Relaxed surfaces of FeRhAu2O4 (R-3m)

Miller indices refer to the conventional cell with roughly a = 3.1 Å, c = 36.8 Å. A slab's termination, or an adsorbate's site, needn't be the most stable one. Unless it was free, the lattice is the bulk crystal's, which may come from another functional.

A (0001) slab (8 Au, 4 Fe, 16 O and 4 Rh atoms, net moment 2.2 μB), relaxed in r2SCAN+U with the first 12 atoms held:
32
Lattice="3.0774 0 0 0 10.6839 0 0 0 24.5556" pbc="T T F"
Au 1.539 0.883 11.239
Au 0 3.554 11.246
Au 1.539 6.225 11.239
Au 0 8.896 11.246
O 1.539 0.882 13.302
O 0 3.559 13.311
O 1.539 6.224 13.302
O 0 8.901 13.311
Fe 1.539 2.657 14.312
Fe 0 5.338 14.313
Fe 1.539 7.999 14.312
Fe 0 10.68 14.313
O 0 -0.001 7.275
O 1.539 2.668 7.266
O 0 5.341 7.268
O 1.539 8.013 7.266
Rh 0 1.78 8.172
Rh 1.539 4.449 8.168
Rh 0 7.121 8.168
Rh 1.539 9.79 8.174
O 1.539 0.887 9.193
O 0 3.56 9.192
O 1.539 6.228 9.188
O 0 8.896 9.195
O 1.539 4.412 15.202
O 0 7.12 15.223
O 0 1.771 15.328
O 1.539 9.806 15.311
Au 0.004 2.935 17.154
Au 1.544 8.726 17.18
Au 1.543 4.712 18.442
Au 0.004 6.929 18.441

A (10-14) slab (8 Au, 4 Fe, 16 O and 4 Rh atoms), relaxed in r2SCAN+U:
32
Lattice="3.0774 0 0 0 12.7777 0 0 0 23.199" pbc="T T F"
O 1.539 8.077 7.248
O 1.539 1.729 7.304
Au 1.539 6.135 7.804
Rh 0 9.235 7.751
Au 1.539 12.525 7.795
Fe 0 2.75 7.891
O 1.539 4.126 8.278
O 1.539 10.535 8.283
O 0 8.91 9.713
O 0 2.494 9.841
Fe 1.539 3.783 10.294
Au 0 6.918 10.303
Rh 1.539 10.116 10.289
Au 0 0.51 10.381
O 0 4.938 10.902
O 0 11.306 10.9
O 1.539 3.256 12.299
O 1.539 9.664 12.299
Au 1.539 7.683 12.819
Au 1.539 1.276 12.897
Fe 0 4.41 12.908
Rh 0 10.854 12.91
O 1.539 5.699 13.361
O 1.539 12.061 13.486
O 0 4.067 14.923
O 0 10.435 14.916
Fe 1.539 5.442 15.311
Au 0 2.057 15.395
Au 0 8.446 15.404
Rh 1.539 11.735 15.448
O 0 6.464 15.897
O 0 0.116 15.952

A (10-11) slab (32 Au, 16 Fe, 64 O and 16 Rh atoms), relaxed in r2SCAN+U:
128
Lattice="12.33 0 0 -4.6245 12.3026 0 0 0 24.9791" pbc="T T F"
O 4.467 6.549 6.194
Rh 3.229 7.515 7.099
Rh 5.666 6.947 7.58
Au 4.899 9.442 7.632
O 1.522 11.362 7.806
O 7.726 11.437 7.791
O 4.646 11.581 7.754
O -1.54 11.401 7.854
Au 1.439 9.329 7.959
Au 7.724 9.413 7.967
O 1.627 7.316 8.051
O -1.643 7.393 8.134
O 7.469 7.408 8.079
Au -1.556 9.352 8.056
Fe 10.799 0.026 8.593
Fe -3.079 12.278 8.605
Fe 0.005 12.267 8.597
Fe 3.082 12.26 8.569
O 6.163 5.307 8.958
Au 6.176 3.275 9.145
O 3.086 5.27 9.104
O 9.257 5.311 9.076
O 6.179 1.212 9.247
O -0.017 5.306 9.151
O 0.006 1.242 9.283
O 3.089 1.218 9.282
O 9.247 1.263 9.338
Au -0.02 3.301 9.277
Au 3.088 3.275 9.275
Au 9.258 3.317 9.288
Rh -1.538 6.419 9.725
Rh 4.625 6.331 9.796
Rh 1.552 6.373 9.789
Rh 7.726 6.376 9.781
O -3.081 11.591 10.446
O 0.018 11.582 10.441
O 3.105 11.573 10.409
O 6.165 11.576 10.418
Au 3.126 9.502 10.512
Au 6.137 9.498 10.533
O 6.168 7.438 10.628
O 0.006 7.473 10.622
O 3.103 7.451 10.611
O 9.246 7.456 10.633
Au -3.108 9.517 10.571
Au 0.035 9.519 10.566
Fe -0.006 0.428 11.165
Fe 3.094 0.433 11.166
Fe 6.178 0.429 11.151
Fe 9.254 0.426 11.162
O -1.529 5.543 11.663
O 1.544 5.549 11.677
O 4.621 5.543 11.707
O 7.729 5.53 11.665
Au 4.638 3.499 11.849
Au 7.7 3.489 11.844
Au 1.552 3.5 11.858
Au 10.795 3.505 11.877
O 1.546 1.435 11.983
O 4.644 1.444 11.978
O 7.697 1.428 11.985
O 10.795 1.441 11.998
Rh -0.001 6.617 12.485
Rh 3.083 6.617 12.492
Rh 6.184 6.599 12.488
Rh 9.268 6.6 12.495
O -1.528 11.776 12.982
O 1.57 11.788 12.995
O 4.624 11.773 13.002
O 7.721 11.782 12.997
Au -1.527 9.712 13.103
Au 1.567 9.727 13.137
Au 4.63 9.718 13.131
Au 7.715 9.717 13.122
O -1.534 7.674 13.317
O 1.538 7.687 13.316
O 4.646 7.674 13.273
O 7.723 7.668 13.303
Fe 1.567 0.485 13.815
Fe 4.638 0.488 13.818
Fe 7.714 0.485 13.829
Fe 10.797 0.481 13.814
O 0.022 5.761 14.348
Au 0.045 3.7 14.409
Au 3.131 3.718 14.447
Au 9.232 3.697 14.414
O 9.261 5.743 14.359
O 3.099 5.779 14.352
O 6.165 5.766 14.369
O 0.018 1.626 14.534
O 9.249 1.635 14.539
Au 6.141 3.714 14.469
O 3.103 1.64 14.563
O 6.163 1.643 14.571
Rh 1.541 6.84 15.2
Rh 7.716 6.843 15.191
Rh 4.642 6.885 15.184
Rh -1.525 6.798 15.255
O 0.02 11.953 15.642
Au -3.043 9.915 15.703
Au 0.01 9.9 15.692
Au 6.179 9.941 15.705
O -3.069 11.974 15.697
O 3.089 12.004 15.733
O 6.178 11.999 15.698
O 9.284 7.91 15.83
Au 3.091 9.942 15.835
O 0.011 7.905 15.905
O 6.181 7.946 15.876
O 3.105 7.91 16.023
Fe 0.016 0.938 16.375
Fe 3.093 0.888 16.387
Fe 9.262 0.949 16.383
Fe 6.186 0.956 16.411
O -1.419 5.823 16.846
Au 10.824 3.864 16.924
O 1.799 5.809 16.901
O 7.641 5.901 16.929
Au 1.543 3.804 17.013
Au 7.829 3.887 17.021
O 10.807 1.816 17.126
O 4.622 1.635 17.226
O 1.541 1.779 17.189
O 7.746 1.854 17.174
Au 4.368 3.774 17.347
Rh 3.601 6.27 17.4
Rh 6.038 5.701 17.881
O 4.801 6.667 18.787

A (01-12) slab (16 Au, 8 Fe, 32 O and 8 Rh atoms), relaxed in r2SCAN+U:
64
Lattice="3.0774 0 0 0 24.7974 0 0 0 24.9134" pbc="T T F"
O 0 6.395 7.146
O 0 18.798 7.145
Au 1.539 9.315 7.608
O 1.539 11.455 7.593
Au 1.539 21.717 7.609
O 1.539 23.855 7.593
Rh 1.539 6.779 8.191
Rh 1.539 19.18 8.19
Fe 0 12.145 8.522
Fe 0 24.544 8.523
O 1.539 0.856 9.467
O 1.539 13.254 9.466
O 0 7.047 9.553
O 0 19.446 9.553
Au 1.539 2.873 9.891
Au 1.539 15.272 9.89
Au 0 9.062 10.006
Au 0 21.46 10.007
O 1.539 4.874 10.139
O 1.539 17.272 10.139
O 0 11.123 10.22
O 0 23.522 10.221
Rh 0 5.757 11.102
Fe 1.539 12.108 11.144
Rh 0 18.155 11.102
Fe 1.539 24.506 11.145
O 1.539 6.667 12.137
O 1.539 19.065 12.137
O 0 0.5 12.185
O 0 12.899 12.184
Au 1.539 8.697 12.444
Au 1.539 21.095 12.445
Au 0 2.553 12.469
Au 0 14.952 12.469
O 1.539 10.75 12.728
O 1.539 23.148 12.729
O 0 4.583 12.776
O 0 16.982 12.776
Rh 1.539 5.493 13.811
Fe 0 11.541 13.769
Rh 1.539 17.892 13.811
Fe 0 23.94 13.77
O 1.539 0.126 14.693
O 1.539 12.525 14.693
O 0 6.376 14.774
O 0 18.775 14.774
Au 1.539 2.188 14.907
Au 1.539 14.587 14.907
Au 0 8.377 15.022
Au 0 20.775 15.023
O 1.539 4.203 15.36
O 0 10.394 15.446
O 1.539 16.602 15.36
O 0 22.793 15.448
Fe 1.539 11.503 16.39
Fe 1.539 23.902 16.391
Rh 0 4.471 16.723
Rh 0 16.867 16.724
Au 0 1.934 17.305
O 0 12.192 17.32
Au 0 14.331 17.304
O 0 24.593 17.321
O 1.539 4.854 17.767
O 1.539 17.249 17.769
